Relaxed structures from a DFT study of SiH3SiH2 adsorbed on Sc/Si-terminated ScSi(010) (axes c < a < b)

They can include metastable forms and reference structures, such as a clean host or a free molecule. Learned potentials proposed many of the starting structures, and made any amorphous part.

A slab (H5Sc32Si34), relaxed in rev-vdW-DF2 with the first 32 atoms held:
71
Lattice="10.8048 0 0 -0.896 10.7675 0 0 0 25" pbc="T T F"
Sc 0.619 0.673 6
Sc 6.022 0.673 6
Sc 3.096 3.365 6
Sc 8.499 3.365 6
Sc 0.171 6.057 6
Sc 5.574 6.057 6
Sc 2.648 8.749 6
Sc 8.051 8.749 6
Si 3.321 0.673 6.562
Si 8.723 0.673 6.562
Si 0.395 3.365 6.562
Si 5.798 3.365 6.562
Si 2.873 6.057 6.562
Si 8.275 6.057 6.562
Si -0.053 8.749 6.562
Si 5.35 8.749 6.562
Si 4.559 2.019 8.182
Si 9.961 2.019 8.182
Si 1.634 4.711 8.182
Si 7.036 4.711 8.182
Si 4.111 7.403 8.182
Si 9.514 7.403 8.182
Si 1.186 10.095 8.182
Si 6.588 10.095 8.182
Sc 1.858 2.019 8.744
Sc 7.26 2.019 8.744
Sc 4.335 4.711 8.744
Sc 9.738 4.711 8.744
Sc 1.41 7.403 8.744
Sc 6.812 7.403 8.744
Sc 3.887 10.095 8.744
Sc 9.289 10.095 8.744
Sc 4.568 2.024 10.947
Sc 9.968 2.013 10.933
Sc 1.642 4.723 10.943
Sc 7.048 4.7 10.929
Sc 4.094 7.416 10.932
Sc 9.506 7.394 10.949
Sc 1.18 10.102 10.934
Sc 6.575 10.087 10.947
Si 1.871 2.032 11.499
Si 7.265 2.009 11.514
Si 4.333 4.706 11.479
Si 9.75 4.708 11.511
Si 1.397 7.408 11.509
Si 6.812 7.409 11.49
Si 3.884 10.109 11.515
Si 9.278 10.083 11.5
Si 5.573 6.05 13.02
Si 8.521 3.346 13.128
Si 3.113 3.385 13.144
Si 8.036 8.735 13.15
Si 2.622 8.776 13.127
Si 0.622 0.672 13.156
Si 6.023 0.678 13.172
Si 0.173 6.056 13.167
Sc 3.319 0.698 13.602
Sc 8.731 0.655 13.59
Sc 0.417 3.361 13.589
Sc -0.074 8.75 13.599
Sc 5.858 3.464 13.707
Sc 8.199 5.994 13.691
Sc 2.927 6.11 13.681
Sc 5.309 8.688 13.693
H 5.582 3.801 15.641
H 7.715 6.333 15.586
H 3.535 5.947 15.662
Si 6.472 5.232 15.825
Si 4.772 6.889 15.877
H 7.022 4.787 17.156
H 4.368 7.317 17.276

A slab (H5Sc32Si34), relaxed in rev-vdW-DF2 with the first 32 atoms held:
71
Lattice="10.8048 0 0 -0.896 10.7675 0 0 0 25" pbc="T T F"
Sc 0.619 0.673 6
Sc 6.022 0.673 6
Sc 3.096 3.365 6
Sc 8.499 3.365 6
Sc 0.171 6.057 6
Sc 5.574 6.057 6
Sc 2.648 8.749 6
Sc 8.051 8.749 6
Si 3.321 0.673 6.562
Si 8.723 0.673 6.562
Si 0.395 3.365 6.562
Si 5.798 3.365 6.562
Si 2.873 6.057 6.562
Si 8.275 6.057 6.562
Si -0.053 8.749 6.562
Si 5.35 8.749 6.562
Si 4.559 2.019 8.182
Si 9.961 2.019 8.182
Si 1.634 4.711 8.182
Si 7.036 4.711 8.182
Si 4.111 7.403 8.182
Si 9.514 7.403 8.182
Si 1.186 10.095 8.182
Si 6.588 10.095 8.182
Sc 1.858 2.019 8.744
Sc 7.26 2.019 8.744
Sc 4.335 4.711 8.744
Sc 9.738 4.711 8.744
Sc 1.41 7.403 8.744
Sc 6.812 7.403 8.744
Sc 3.887 10.095 8.744
Sc 9.289 10.095 8.744
Sc 4.562 2.024 10.944
Sc 9.971 2.011 10.924
Sc 1.633 4.713 10.943
Sc 7.031 4.714 10.939
Sc 4.105 7.409 10.934
Sc 1.186 10.094 10.936
Sc 6.587 10.091 10.94
Sc 9.507 7.4 10.95
Si 1.863 2.022 11.503
Si 7.264 2.013 11.486
Si 4.331 4.715 11.502
Si 9.74 4.711 11.491
Si 1.401 7.4 11.5
Si 6.809 7.407 11.508
Si 3.89 10.104 11.497
Si 9.287 10.091 11.505
Si 0.631 0.664 13.136
Si 8.512 3.349 13.058
Si 5.554 6.074 13.126
Si 6.03 0.684 13.153
Si 3.103 3.369 13.163
Si 0.161 6.05 13.159
Si 2.646 8.752 13.156
Si 8.048 8.752 13.167
Sc 3.329 0.675 13.585
Sc 8.734 0.707 13.635
Sc 0.376 3.353 13.625
Sc 2.862 6.062 13.584
Sc -0.053 8.743 13.588
Sc 5.344 8.761 13.585
Sc 5.842 3.396 13.651
Sc 8.249 6.013 13.665
H 8.91 1.244 15.71
H -0.19 3.023 15.658
H 6.435 3.374 15.66
Si 7.617 4.385 15.895
Si 9.22 2.679 16.201
H 7.165 4.721 17.309
H 9.624 2.331 17.61

A slab (H5Sc32Si34), relaxed in rev-vdW-DF2 with the first 32 atoms held:
71
Lattice="10.8048 0 0 -0.896 10.7675 0 0 0 25" pbc="T T F"
Sc 0.619 0.673 6
Sc 6.022 0.673 6
Sc 3.096 3.365 6
Sc 8.499 3.365 6
Sc 0.171 6.057 6
Sc 5.574 6.057 6
Sc 2.648 8.749 6
Sc 8.051 8.749 6
Si 3.321 0.673 6.562
Si 8.723 0.673 6.562
Si 0.395 3.365 6.562
Si 5.798 3.365 6.562
Si 2.873 6.057 6.562
Si 8.275 6.057 6.562
Si -0.053 8.749 6.562
Si 5.35 8.749 6.562
Si 4.559 2.019 8.182
Si 9.961 2.019 8.182
Si 1.634 4.711 8.182
Si 7.036 4.711 8.182
Si 4.111 7.403 8.182
Si 9.514 7.403 8.182
Si 1.186 10.095 8.182
Si 6.588 10.095 8.182
Sc 1.858 2.019 8.744
Sc 7.26 2.019 8.744
Sc 4.335 4.711 8.744
Sc 9.738 4.711 8.744
Sc 1.41 7.403 8.744
Sc 6.812 7.403 8.744
Sc 3.887 10.095 8.744
Sc 9.289 10.095 8.744
Sc 4.587 2.025 10.934
Sc 9.987 2.026 10.944
Sc 1.638 4.739 10.934
Sc 7.037 4.693 10.936
Sc 4.094 7.402 10.936
Sc 9.492 7.386 10.93
Sc 1.191 10.12 10.944
Sc 6.574 10.072 10.93
Si 7.283 2.006 11.506
Si 1.893 2.057 11.475
Si 4.337 4.713 11.488
Si 9.74 4.711 11.501
Si 1.395 7.425 11.506
Si 6.799 7.389 11.482
Si 3.887 10.097 11.502
Si 9.26 10.062 11.485
Si 0.647 0.703 13.03
Si 6.043 0.665 13.147
Si 0.162 6.077 13.147
Si 3.123 3.393 13.15
Si 8.509 3.355 13.151
Si 5.567 6.049 13.151
Si 8.001 8.695 13.161
Si 2.638 8.758 13.151
Sc 3.343 0.704 13.626
Sc 0.424 3.389 13.626
Sc 5.8 3.363 13.586
Sc 8.262 6.043 13.58
Sc 2.871 6.059 13.586
Sc 5.337 8.735 13.58
Sc 8.771 0.626 13.651
Sc -0.103 8.792 13.651
Si 1.159 1.26 15.3
H 9.085 0.595 15.596
H -0.16 9.103 15.597
H 2.672 1.072 15.686
H 0.848 2.752 15.686
Si 9.512 10.337 15.693
H 9.123 9.914 17.081

A slab (H5Sc32Si34), relaxed in rev-vdW-DF2 with the first 32 atoms held:
71
Lattice="10.8048 0 0 -0.896 10.7675 0 0 0 25" pbc="T T F"
Sc 0.619 0.673 6
Sc 6.022 0.673 6
Sc 3.096 3.365 6
Sc 8.499 3.365 6
Sc 0.171 6.057 6
Sc 5.574 6.057 6
Sc 2.648 8.749 6
Sc 8.051 8.749 6
Si 3.321 0.673 6.562
Si 8.723 0.673 6.562
Si 0.395 3.365 6.562
Si 5.798 3.365 6.562
Si 2.873 6.057 6.562
Si 8.275 6.057 6.562
Si -0.053 8.749 6.562
Si 5.35 8.749 6.562
Si 4.559 2.019 8.182
Si 9.961 2.019 8.182
Si 1.634 4.711 8.182
Si 7.036 4.711 8.182
Si 4.111 7.403 8.182
Si 9.514 7.403 8.182
Si 1.186 10.095 8.182
Si 6.588 10.095 8.182
Sc 1.858 2.019 8.744
Sc 7.26 2.019 8.744
Sc 4.335 4.711 8.744
Sc 9.738 4.711 8.744
Sc 1.41 7.403 8.744
Sc 6.812 7.403 8.744
Sc 3.887 10.095 8.744
Sc 9.289 10.095 8.744
Sc 4.557 2.01 10.938
Sc 9.951 2.022 10.938
Sc 1.626 4.705 10.934
Sc 7.034 4.718 10.944
Sc 4.116 7.404 10.935
Sc 9.525 7.404 10.935
Sc 1.192 10.083 10.938
Sc 6.59 10.109 10.935
Si 1.853 2.013 11.479
Si 7.251 2.029 11.516
Si 4.327 4.702 11.503
Si 9.73 4.714 11.512
Si 1.421 7.393 11.512
Si 6.82 7.417 11.472
Si 3.895 10.088 11.515
Si 9.291 10.095 11.485
Si 0.618 0.67 13.149
Si 3.068 3.334 13.127
Si 5.586 6.079 13.059
Si 8.066 8.767 13.121
Si 6.02 0.671 13.166
Si 8.484 3.374 13.165
Si 0.176 6.052 13.162
Si 2.662 8.732 13.162
Sc 3.31 0.666 13.581
Sc 8.726 0.673 13.579
Sc 0.391 3.353 13.578
Sc 8.246 6.093 13.636
Sc 5.389 8.712 13.647
Sc -0.052 8.751 13.579
Sc 5.749 3.404 13.677
Sc 2.916 6.01 13.657
H 3.61 5.905 15.604
H 7.751 6.593 15.629
H 5.859 8.257 15.676
Si 4.879 4.989 15.831
Si 6.312 6.842 16.13
H 4.435 4.622 17.243
H 6.682 7.219 17.542

A slab (H5Sc32Si34), relaxed in rev-vdW-DF2 with the first 32 atoms held:
71
Lattice="10.8048 0 0 -0.896 10.7675 0 0 0 25" pbc="T T F"
Sc 0.619 0.673 6
Sc 6.022 0.673 6
Sc 3.096 3.365 6
Sc 8.499 3.365 6
Sc 0.171 6.057 6
Sc 5.574 6.057 6
Sc 2.648 8.749 6
Sc 8.051 8.749 6
Si 3.321 0.673 6.562
Si 8.723 0.673 6.562
Si 0.395 3.365 6.562
Si 5.798 3.365 6.562
Si 2.873 6.057 6.562
Si 8.275 6.057 6.562
Si -0.053 8.749 6.562
Si 5.35 8.749 6.562
Si 4.559 2.019 8.182
Si 9.961 2.019 8.182
Si 1.634 4.711 8.182
Si 7.036 4.711 8.182
Si 4.111 7.403 8.182
Si 9.514 7.403 8.182
Si 1.186 10.095 8.182
Si 6.588 10.095 8.182
Sc 1.858 2.019 8.744
Sc 7.26 2.019 8.744
Sc 4.335 4.711 8.744
Sc 9.738 4.711 8.744
Sc 1.41 7.403 8.744
Sc 6.812 7.403 8.744
Sc 3.887 10.095 8.744
Sc 9.289 10.095 8.744
Sc 4.567 2.021 10.939
Sc 9.96 2.014 10.934
Sc 1.639 4.719 10.935
Sc 7.047 4.705 10.939
Sc 4.107 7.412 10.938
Sc 9.513 7.391 10.935
Sc 1.178 10.096 10.944
Sc 6.574 10.091 10.935
Si 1.865 2.027 11.503
Si 7.267 2.012 11.515
Si 4.34 4.715 11.479
Si 9.748 4.7 11.512
Si 1.406 7.409 11.512
Si 6.812 7.401 11.485
Si 3.877 10.102 11.516
Si 9.275 10.086 11.471
Si 0.598 0.659 13.058
Si 3.124 3.394 13.128
Si 5.576 6.058 13.148
Si 8.035 8.732 13.121
Si 6.024 0.674 13.167
Si 8.515 3.353 13.162
Si 0.176 6.053 13.162
Si 2.638 8.761 13.165
Sc 8.763 0.637 13.647
Sc 5.803 3.374 13.581
Sc 2.883 6.061 13.578
Sc 8.272 6.056 13.579
Sc 5.351 8.745 13.579
Sc -0.09 8.774 13.636
Sc 3.277 0.716 13.675
Sc 0.445 3.326 13.656
H 0.613 2.648 15.604
H -0.626 9.232 15.625
H 9.256 0.207 15.675
Si 1.628 1.457 15.834
Si 9.809 10.643 16.128
H 1.952 1.924 17.249
H 9.465 10.242 17.54
